Relaxed structures from a DFT study of one CO molecule in organosilicate glass (SiCOH) with one methyl group to each Si (modelled as Si22C22O33H66)

They can include metastable forms, forms that only their symmetry keeps from distorting, and reference structures, such as a clean host or a free molecule. Many lattices were held, and may come from another functional. Learned potentials proposed many of the starting structures, and made any amorphous part.

A cell of the film with one added CO (23 C, 66 H, 34 O and 22 Si atoms), relaxed in r2SCAN+rVV10:
145
Lattice="11.8319 -0.1017 0.5703 -0.1065 12.2159 -0.0664 0.5727 -0.072 11.2829" pbc="T T T"
H 1.667 7.795 0.344
Si 1.751 0.917 0.507
H 2.648 6.33 0.549
O 5.195 1.975 0.746
O 1.133 11.616 0.745
H 11.342 1.739 0.809
H 4.774 6.445 0.761
H 4.896 4.681 0.949
O 11.661 5.162 0.893
C 5.468 5.613 0.913
C 1.946 7.006 1.047
Si 7.303 11.282 1.186
H 9.748 11.417 1.441
O 7.192 9.7 1.516
H 9.102 0.805 1.61
Si 0.479 6.047 1.595
H 3.254 9.685 1.734
Si 8.128 8.407 1.761
O 0.014 9.49 1.792
C 8.885 11.971 1.825
O 2.132 1.648 1.913
H 2.47 7.458 1.893
O 6 11.996 1.868
Si 1.046 10.708 2.096
Si 5.677 1.327 2.151
H 9.964 3.124 2.273
O 7.204 7.279 2.418
Si 6.422 5.861 2.461
C 2.729 10.133 2.584
O 6.955 2.123 2.698
O 7.532 4.699 2.662
O 0.921 4.921 2.682
O 11.167 6.89 2.837
O 9.314 8.787 2.795
H 3.344 10.969 2.938
H 8.915 11.908 2.918
O 4.446 1.378 3.206
Si 10.839 8.433 3.227
Si 2.91 1.888 3.306
C 9.626 2.98 3.306
O 0.377 11.613 3.281
Si 7.811 3.299 3.45
H 2.699 9.393 3.391
H 9.915 1.975 3.626
O 2.917 3.465 3.649
O 5.465 5.839 3.773
H 10.175 3.709 3.914
Si 1.914 4.717 3.947
O 2.843 6.045 4.123
H 6.164 10.473 4.074
O 2.169 1.083 4.496
H 0.273 8.862 4.731
H 7.219 9.185 4.672
Si 0.959 0.02 4.772
Si 4.309 6.357 4.778
O 4.414 7.969 4.917
C 11.047 8.681 5.037
C 6.489 9.942 4.975
C 7.199 3.375 5.193
H 6.111 3.494 5.196
H 10.557 9.598 5.38
C 0.921 4.401 5.461
H 10.961 1.566 5.613
H 10.626 7.841 5.595
H 6.98 10.664 5.635
O 1.39 11.035 5.642
H 7.437 2.444 5.72
H 0.353 5.294 5.747
H 7.635 4.206 5.754
Si 5.04 9.182 5.807
H 12.039 3.489 5.86
O 3.886 10.305 6.027
C 11.368 0.722 6.175
H 1.918 7.999 6.204
H 10.559 -0.001 6.324
H 1.554 4.114 6.306
H 4.223 4.428 6.302
H 9.083 6.316 6.326
H 8.36 7.93 6.324
C 5.339 0.819 6.424
C 4.431 5.499 6.409
H 7.324 6.503 6.354
O 4.432 1.49 6.568
C 8.262 6.918 6.731
Si 2.404 10.365 6.728
H 5.416 5.602 6.872
H 9.997 4.179 7.086
H 3.696 5.915 7.106
C 1.817 8.639 7.088
H 11.671 1.083 7.163
H 7.965 0.262 7.331
O 5.418 8.53 7.255
H 8.85 2.879 7.433
H 0.767 8.618 7.4
C 9.699 3.437 7.834
H 2.41 8.19 7.893
H 2.551 0.278 8.036
H 10.534 2.74 7.95
H 1.478 5.783 8.028
H 8.953 11.295 8.004
C 2.503 11.433 8.236
C 8.418 -0.055 8.275
H 9.057 0.753 8.641
Si 8.304 6.967 8.575
H 4.196 2.955 8.767
Si 5.822 8.798 8.805
H 3.452 11.292 8.764
H 1.801 4.271 8.893
O 6.287 10.344 8.942
C 1.626 5.344 9.02
O 9.675 7.72 9.035
H 1.7 11.222 8.95
O 8.263 5.471 9.221
O 7.039 7.789 9.172
H 2.532 5.785 9.447
H 11.469 10.052 9.384
Si 7.038 11.684 9.446
H 5.614 3.714 9.51
Si 9.308 4.226 9.459
O 6.022 0.632 9.696
C 4.702 3.145 9.718
H 4.071 7.437 9.838
H 3.593 9.147 9.829
H 0.787 1.353 9.947
C 4.436 8.461 9.959
O 10.699 4.808 10.066
H 7.727 2.515 10.264
H 4.048 3.784 10.324
C 10.947 9.894 10.335
Si 10.4 8.143 10.434
H 10.098 10.583 10.361
Si 5.053 1.57 10.6
Si 11.984 5.58 10.641
O 11.703 7.189 10.649
C 8.604 3.028 10.667
H 1.286 2.835 10.802
O 3.679 0.749 10.896
C 1.003 1.786 10.93
H 9.354 2.262 10.903
O 7.785 11.415 10.861
H 4.792 8.562 10.991
H 11.637 10.149 11.146
H 6.707 5.504 11.326
H 8.314 3.514 11.603
O 9.342 7.847 11.641

A cell of the film with one added CO (23 C, 66 H, 34 O and 22 Si atoms), relaxed in r2SCAN+rVV10:
145
Lattice="11.8319 -0.1017 0.5703 -0.1065 12.2159 -0.0664 0.5727 -0.072 11.2829" pbc="T T T"
H 1.586 7.683 0.28
Si 1.653 0.945 0.408
H 2.526 6.196 0.517
O 5.101 1.826 0.644
H 8.223 3.977 0.751
H 4.719 6.367 0.842
O 1.3 11.61 0.773
H 11.129 1.423 0.964
O 11.472 5.115 0.965
C 1.851 6.907 1.003
C 5.354 5.515 1.103
Si 7.261 11.227 1.109
H 4.712 4.642 1.264
O 7.178 9.619 1.327
H 9.704 11.443 1.343
Si 0.363 6.024 1.619
Si 8.148 8.355 1.639
H 8.98 0.771 1.707
O 2.055 1.815 1.726
H 3.313 9.532 1.698
H 2.397 7.369 1.83
O 0.048 9.512 1.754
O 5.958 11.914 1.837
C 8.824 11.907 1.799
Si 5.571 1.236 2.075
Si 1.155 10.659 2.089
O 7.276 7.198 2.321
O 6.786 2.113 2.645
H 9.795 3.121 2.572
Si 6.336 5.908 2.604
C 2.808 9.995 2.552
O 0.801 4.941 2.75
O 9.309 8.845 2.657
O 11.119 6.941 2.857
H 3.451 10.813 2.901
H 8.875 11.719 2.877
O 7.31 4.688 3.031
O 4.292 1.3 3.079
Si 2.829 2.008 3.126
Si 10.812 8.504 3.173
O 0.529 11.529 3.323
O 2.983 3.59 3.441
H 2.748 9.263 3.365
C 9.383 2.894 3.562
Si 7.557 3.188 3.615
H 6.082 9.901 3.688
H 9.646 1.862 3.812
Si 1.888 4.714 3.931
O 5.376 6.233 3.872
O 2.727 6.09 4.186
O 1.968 1.367 4.328
H 9.887 3.56 4.274
H 7.082 8.664 4.458
C 6.482 9.558 4.647
Si 1.045 0.093 4.752
Si 4.148 6.496 4.889
C 10.916 8.851 4.978
H 7.146 10.339 5.036
H 0.344 3.3 5.17
O 4.086 8.089 5.205
H 10.394 9.783 5.217
C 6.831 3.016 5.31
H 5.744 3.132 5.262
H 11.955 8.958 5.307
C 0.988 4.143 5.433
H 10.722 1.186 5.632
H 10.458 8.044 5.555
H 7.037 2.022 5.726
O 1.818 11.355 5.656
H 4.202 1.305 5.786
H 0.357 4.94 5.839
Si 5.108 9.212 5.811
H 7.223 3.763 6.007
O 4.291 10.57 6.095
C 11.377 0.546 6.229
H 1.671 3.804 6.218
H 4.246 4.45 6.277
H 8.283 7.625 6.261
C 4.343 5.528 6.449
H 7.394 6.11 6.391
H 9.165 6.093 6.379
H 10.688 11.899 6.502
C 8.286 6.64 6.738
Si 3.093 11.498 6.687
C 3.845 1.018 6.778
C 0.648 7.274 6.795
H 5.312 5.702 6.927
H 11.677 1.112 7.119
H 3.085 1.742 7.095
O 1.536 7.927 7.075
H 7.167 11.664 7.075
H 3.57 5.823 7.166
O 5.697 8.636 7.214
H 9.734 3.462 7.294
H 4.689 1.077 7.472
H 8.432 10.669 7.819
H 8.34 2.575 7.933
H 8.591 0.219 8.042
C 7.818 11.568 7.951
C 9.337 2.954 8.18
H 1.599 5.107 8.159
H 2.156 9.902 8.312
H 9.983 2.094 8.386
C 2.563 10.915 8.358
H 4.441 3.114 8.644
Si 8.344 6.814 8.573
Si 5.789 8.556 8.831
H 1.783 11.569 8.763
O 9.71 7.618 8.955
H 3.395 10.926 9.069
C 1.728 5.043 9.243
O 7.097 7.661 9.17
H 3.377 8.1 9.171
O 8.325 5.361 9.306
H 11.591 9.914 9.318
H 5.991 3.52 9.395
H 2.008 4.01 9.476
H 2.558 5.692 9.527
H 4.397 6.673 9.469
O 5.952 10.047 9.458
Si 6.797 11.433 9.477
O 5.846 0.45 9.621
C 4.975 3.164 9.596
C 4.327 7.758 9.593
Si 9.281 4.075 9.65
O 10.799 4.602 9.934
H 4.485 3.919 10.22
C 11.035 9.762 10.249
H 10.183 10.451 10.243
Si 10.462 8.019 10.342
Si 4.988 1.541 10.464
O 11.74 7.021 10.524
H 12.226 0.887 10.621
O 3.477 0.962 10.654
H 0.778 2.602 10.697
Si 11.992 5.411 10.654
H 4.314 7.971 10.665
O 7.751 11.472 10.795
C 0.684 1.543 10.95
H 7.644 2.917 11.132
H 11.697 10.021 11.082
C 8.688 3.235 11.175
H 9.301 2.346 11.364
H 6.58 5.244 11.529
O 9.41 7.747 11.56

A cell of the film with one added CO (23 C, 66 H, 34 O and 22 Si atoms), relaxed in r2SCAN+rVV10:
145
Lattice="11.8319 -0.1017 0.5703 -0.1065 12.2159 -0.0664 0.5727 -0.072 11.2829" pbc="T T T"
H 1.697 7.832 0.321
Si 1.747 1.042 0.509
H 2.672 6.36 0.511
O 1.275 11.694 0.738
O 5.174 1.978 0.755
H 4.786 6.41 0.886
H 11.234 1.587 0.981
O 11.649 5.228 0.98
C 5.502 5.595 1.029
C 1.994 7.049 1.025
H 4.95 4.652 1.088
Si 7.34 11.31 1.155
O 7.224 9.712 1.411
H 9.784 11.465 1.41
Si 0.536 6.116 1.641
H 9.104 0.827 1.692
Si 8.167 8.42 1.662
H 3.357 9.742 1.742
H 2.548 7.508 1.848
O 0.1 9.568 1.754
O 6.032 12.008 1.85
C 8.915 11.974 1.837
O 2.19 1.746 1.912
Si 5.7 1.337 2.143
Si 1.144 10.773 2.076
O 7.287 7.303 2.397
H 10.006 3.146 2.461
Si 6.497 5.896 2.542
O 9.393 8.842 2.625
C 2.81 10.172 2.588
O 6.983 2.151 2.656
O 1.009 4.98 2.703
O 7.587 4.722 2.787
O 11.279 6.986 2.932
H 8.953 11.838 2.923
H 3.418 11.001 2.974
O 4.485 1.391 3.217
Si 10.886 8.544 3.182
Si 2.966 1.95 3.31
O 0.463 11.665 3.266
H 2.757 9.415 3.379
C 9.613 2.951 3.466
Si 7.795 3.28 3.524
H 9.874 1.926 3.746
O 3.006 3.524 3.678
O 5.58 5.954 3.879
H 5.931 10.528 3.87
Si 2.006 4.783 3.964
H 10.134 3.639 4.144
O 2.942 6.108 4.119
O 2.193 1.164 4.492
H 7.184 9.481 4.552
Si 1.009 0.073 4.767
Si 4.373 6.452 4.83
C 6.362 10.161 4.806
O 4.439 8.064 4.968
C 10.927 8.919 4.98
C 7.064 3.249 5.225
H 5.976 3.353 5.16
H 10.36 9.83 5.202
H 11.947 9.071 5.338
H 6.778 11.018 5.346
H 0.344 3.64 5.356
C 1.004 4.504 5.479
H 11 1.607 5.634
H 10.491 8.097 5.553
H 7.27 2.286 5.709
H 0.38 5.383 5.682
O 1.471 11.12 5.655
Si 5.089 9.3 5.806
H 7.447 4.044 5.871
H 1.812 8.038 5.873
C 11.396 0.74 6.166
O 3.897 10.318 6.22
H 10.585 0.013 6.277
H 4.345 4.519 6.345
H 9.165 6.234 6.298
H 7.399 6.309 6.334
H 8.333 7.798 6.254
H 1.628 4.321 6.356
C 4.457 5.602 6.468
C 8.31 6.795 6.692
C 1.719 8.552 6.836
Si 2.35 10.299 6.755
C 3.429 1.912 6.976
H 5.403 5.779 6.988
H 3.65 5.951 7.121
H 0.667 8.514 7.142
H 11.688 1.062 7.171
H 10.149 4.13 7.166
O 5.732 8.676 7.165
H 7.611 0.088 7.252
H 8.926 2.883 7.445
O 2.415 2.013 7.483
H 2.293 7.982 7.576
H 8.678 11.137 7.825
C 9.783 3.396 7.891
H 10.578 2.658 8.036
H 1.492 5.66 8.1
C 8.072 12.016 8.075
H 8.863 0.619 8.385
C 2.282 11.138 8.409
Si 8.373 6.901 8.534
H 1.439 11.833 8.479
H 4.751 3.18 8.649
H 3.198 11.705 8.604
Si 5.891 8.729 8.78
O 9.771 7.633 8.951
H 1.823 4.204 9.055
C 1.642 5.282 9.115
O 7.152 7.777 9.141
O 8.299 5.423 9.223
O 6.16 10.255 9.248
H 2.17 10.422 9.23
H 11.473 10.044 9.327
H 3.504 8.623 9.439
Si 9.348 4.189 9.502
H 2.538 5.76 9.521
H 4.284 7.026 9.471
Si 6.95 11.646 9.488
O 5.955 0.613 9.721
C 5.005 3.294 9.705
C 4.427 8.091 9.679
H 5.969 3.81 9.757
H 0.658 1.486 10.063
H 4.257 3.95 10.164
O 10.705 4.8 10.157
H 7.83 2.391 10.265
C 10.927 9.877 10.261
H 10.058 10.542 10.26
Si 10.428 8.113 10.366
Si 5.072 1.672 10.575
O 11.744 7.194 10.648
C 8.643 2.977 10.698
Si 11.997 5.58 10.705
O 3.587 1.039 10.774
H 4.6 8.198 10.754
O 7.846 11.534 10.839
H 9.433 2.273 10.99
C 0.86 1.826 11.084
H 1.002 2.91 11.075
H 11.589 10.16 11.088
H 6.72 5.493 11.426
O 9.326 7.813 11.535
H 8.272 3.457 11.609

A cell of the film with one added CO (23 C, 66 H, 34 O and 22 Si atoms), relaxed in r2SCAN+rVV10:
145
Lattice="11.8319 -0.1017 0.5703 -0.1065 12.2159 -0.0664 0.5727 -0.072 11.2829" pbc="T T T"
H 1.635 7.803 0.221
H 2.672 6.361 0.317
H 8.89 2.787 0.449
H 6.003 5.217 0.382
O 8.974 7.864 0.396
Si 1.708 0.923 0.489
H 9.619 0.058 0.579
O 5.243 1.788 0.693
O 11.699 5.066 0.714
H 11.345 1.871 0.812
H 4.789 6.406 0.85
H 8.347 4.41 0.899
C 1.959 6.983 0.867
O 1.118 11.662 0.904
Si 7.384 11.235 1.124
C 5.345 5.529 1.197
H 4.629 4.725 1.4
Si 0.519 5.975 1.404
O 7.384 9.663 1.522
C 9.013 12.047 1.459
H 2.482 7.402 1.733
O 2.129 1.803 1.794
Si 8.277 8.338 1.776
H 3.279 9.713 1.809
O 0.073 9.463 1.871
O 6.151 11.95 1.941
H 9.683 11.408 2.041
H 8.988 0.769 2.071
Si 5.691 1.247 2.151
Si 1.063 10.702 2.22
O 7.353 7.155 2.33
O 0.99 4.874 2.503
H 9.758 3.463 2.613
O 11.201 6.814 2.631
O 6.854 2.183 2.736
Si 6.296 5.989 2.701
C 2.759 10.141 2.673
O 9.401 8.695 2.894
H 3.371 10.975 3.039
O 4.385 1.288 3.126
Si 2.906 1.961 3.197
Si 10.944 8.301 3.235
O 7.104 4.747 3.348
H 5.507 9.442 3.429
O 3.023 3.538 3.549
H 2.728 9.388 3.469
O 0.382 11.523 3.467
C 9.41 3.157 3.604
H 9.793 2.151 3.804
Si 7.566 3.244 3.762
Si 1.901 4.705 3.832
O 5.307 6.574 3.846
O 2.712 6.088 4.122
H 9.867 3.843 4.327
O 2.057 1.256 4.37
H 6.927 8.996 4.38
C 6.022 9.611 4.378
H 6.314 10.664 4.398
O 8.555 11.986 4.526
H 0.547 8.223 4.629
Si 0.991 0.119 4.851
Si 4.086 6.505 4.904
C 11.307 8.301 5.038
C 9.033 11.05 4.961
C 0.825 4.271 5.262
H 5.926 2.655 5.51
C 7.006 2.835 5.481
H 10.758 7.501 5.543
O 3.887 8.011 5.488
H 11.047 9.246 5.519
H 11.962 3.371 5.561
H 10.753 1.385 5.694
H 7.499 1.922 5.833
Si 4.95 9.22 5.809
O 1.646 11.333 5.807
H 4.502 4.286 5.875
H 3.959 1.299 6.079
H 1.413 3.93 6.12
H 12.069 5.04 6.145
H 7.236 3.635 6.193
O 4.112 10.525 6.243
C 11.414 0.785 6.324
C 4.418 5.305 6.264
H 8.435 7.613 6.267
H 9.142 5.994 6.443
H 7.388 6.199 6.375
H 10.812 0.009 6.808
H 5.346 5.54 6.795
C 8.313 6.641 6.756
Si 2.904 11.415 6.864
H 3.607 5.317 6.999
C 3.632 0.938 7.058
H 11.807 1.436 7.113
O 5.879 8.76 7.07
H 7.136 11.502 7.089
H 2.871 1.629 7.44
H 9.495 3.128 7.511
H 4.493 0.963 7.732
H 1.6 5.72 7.887
H 8.377 10.5 7.855
H 8.572 0.054 8.044
C 7.784 11.415 7.969
H 8.162 2.387 8.414
H 1.946 9.719 8.375
C 9.178 2.787 8.503
H 3.385 7.897 8.474
C 2.374 10.721 8.49
H 1.756 4.125 8.643
Si 8.307 6.822 8.593
Si 5.758 8.558 8.682
H 9.84 1.964 8.799
H 4.343 3.034 8.786
C 1.686 5.199 8.846
O 9.654 7.617 9.037
H 1.613 11.352 8.961
H 4.41 6.594 9.1
C 4.221 7.671 9.141
O 7.039 7.675 9.138
H 3.221 10.661 9.181
O 8.256 5.362 9.315
H 2.614 5.52 9.322
H 11.465 9.985 9.255
O 5.8 10.009 9.425
Si 6.743 11.336 9.483
O 5.911 0.447 9.635
H 5.81 3.583 9.613
C 4.838 3.097 9.758
Si 9.253 4.139 9.763
O 10.784 4.706 9.804
H 0.575 1.101 10.016
H 3.921 7.924 10.159
C 10.956 9.822 10.21
H 10.054 10.444 10.214
H 4.242 3.752 10.404
Si 12.046 5.477 10.449
Si 10.478 8.059 10.368
H 1.28 2.667 10.48
O 11.787 7.091 10.471
Si 5.041 1.454 10.565
O 3.614 0.717 10.845
O 7.666 11.284 10.813
C 0.932 1.702 10.86
H 11.618 10.152 11.017
C 8.8 3.539 11.441
H 7.772 3.171 11.503

A cell of the film (22 C, 66 H, 33 O and 22 Si atoms), relaxed in r2SCAN+rVV10:
143
Lattice="11.8319 -0.1017 0.5703 -0.1065 12.2159 -0.0664 0.5727 -0.072 11.2829" pbc="T T T"
H 6.298 5.328 0.277
H 1.741 7.762 0.288
Si 1.743 1.04 0.43
O 8.766 7.872 0.395
H 8.307 3.493 0.509
O 5.244 1.945 0.585
H 2.719 6.309 0.59
H 4.939 6.354 0.734
O 1.123 11.737 0.661
H 11.382 2.006 0.868
O 11.689 5.147 0.895
C 1.993 7 1.032
C 5.575 5.532 1.075
H 4.951 4.641 1.205
Si 7.461 11.406 1.22
H 3.264 9.765 1.521
O 7.293 9.811 1.457
H 9.899 11.556 1.495
Si 0.497 6.078 1.577
O 0.055 9.575 1.724
H 9.219 0.904 1.841
O 2.175 1.761 1.828
Si 8.154 8.478 1.763
H 2.48 7.492 1.879
C 9.027 12.043 1.943
O 6.146 12.122 1.881
Si 5.743 1.441 2.039
Si 1.086 10.802 1.996
C 2.795 10.233 2.393
O 6.959 2.366 2.53
O 7.183 7.418 2.466
Si 6.43 5.994 2.636
H 9.978 3.222 2.718
O 0.896 5.013 2.739
O 11.187 6.972 2.732
H 3.425 11.085 2.678
O 9.356 8.871 2.775
H 9.066 11.859 3.022
O 4.503 1.514 3.081
O 7.537 4.887 3.064
Si 2.966 2.008 3.212
Si 10.889 8.508 3.162
H 2.819 9.52 3.224
O 0.458 11.7 3.209
Si 7.687 3.36 3.614
O 2.955 3.582 3.584
C 9.502 3.02 3.685
O 5.398 6.132 3.876
H 5.594 10.486 3.858
H 9.726 1.987 3.967
Si 1.913 4.78 3.98
O 2.787 6.133 4.24
O 2.257 1.182 4.407
H 9.972 3.689 4.415
H 6.975 9.616 4.536
Si 1.117 0.049 4.695
H 0.369 8.744 4.651
C 6.106 10.233 4.791
Si 4.228 6.514 4.916
C 11.139 8.716 4.969
H 5.729 3.238 5.078
C 6.807 3.118 5.229
O 4.229 8.118 5.177
H 6.468 11.165 5.238
H 0.267 3.515 5.285
H 10.782 9.689 5.319
O 1.674 11.019 5.415
C 0.952 4.343 5.487
H 10.605 7.937 5.521
H 6.974 2.103 5.609
H 11.021 1.427 5.684
H 0.357 5.2 5.825
H 7.126 3.826 5.998
Si 5.005 9.331 5.95
C 11.574 0.669 6.245
H 1.607 4.041 6.311
H 8.298 7.585 6.32
H 4.357 4.526 6.378
H 7.539 5.998 6.373
H 9.301 6.13 6.441
C 4.436 5.609 6.509
H 1.875 8.05 6.462
H 10.861 -0.102 6.554
O 3.892 10.304 6.623
C 8.365 6.591 6.775
Si 2.278 10.454 6.825
H 5.404 5.822 6.973
H 11.971 1.143 7.148
H 9.985 3.931 7.093
H 0.421 8.83 7.093
H 3.662 5.915 7.22
O 5.882 8.715 7.177
C 1.513 8.799 7.175
H 7.623 12.069 7.189
H 8.669 2.824 7.503
C 9.629 3.222 7.847
H 10.343 2.395 7.88
H 8.944 11.16 7.94
H 2.597 0.418 8.008
H 1.687 5.879 8.116
C 8.213 11.959 8.105
H 1.756 8.456 8.186
C 1.969 11.694 8.159
H 8.865 0.675 8.34
H 0.9 11.91 8.253
H 4.538 2.72 8.426
Si 8.314 6.731 8.617
Si 5.966 8.65 8.804
H 2.013 4.338 8.918
C 1.798 5.397 9.092
O 6.921 7.382 9.141
O 9.568 7.676 9.062
H 2.32 11.346 9.135
H 6.001 3.378 9.177
H 3.765 7.605 9.196
C 5.01 2.958 9.385
O 8.423 5.286 9.355
O 6.641 10 9.385
H 11.489 9.963 9.414
Si 9.47 4.035 9.5
H 3.737 9.347 9.543
Si 7.147 11.524 9.539
H 2.661 5.839 9.596
C 4.336 8.434 9.62
O 5.971 0.302 9.715
H 4.42 3.745 9.868
O 10.936 4.613 9.92
H 0.634 1.427 9.993
C 10.941 9.81 10.347
Si 10.357 8.072 10.431
H 10.109 10.521 10.368
Si 5.113 1.464 10.454
H 1.317 2.93 10.65
Si 12.07 5.518 10.616
O 11.647 7.091 10.591
H 7.896 2.507 10.655
H 4.492 8.229 10.684
O 3.635 0.868 10.768
C 8.9 2.9 10.83
C 0.977 1.924 10.905
H 9.581 2.046 10.922
O 8.023 11.643 10.904
H 11.622 10.042 11.172
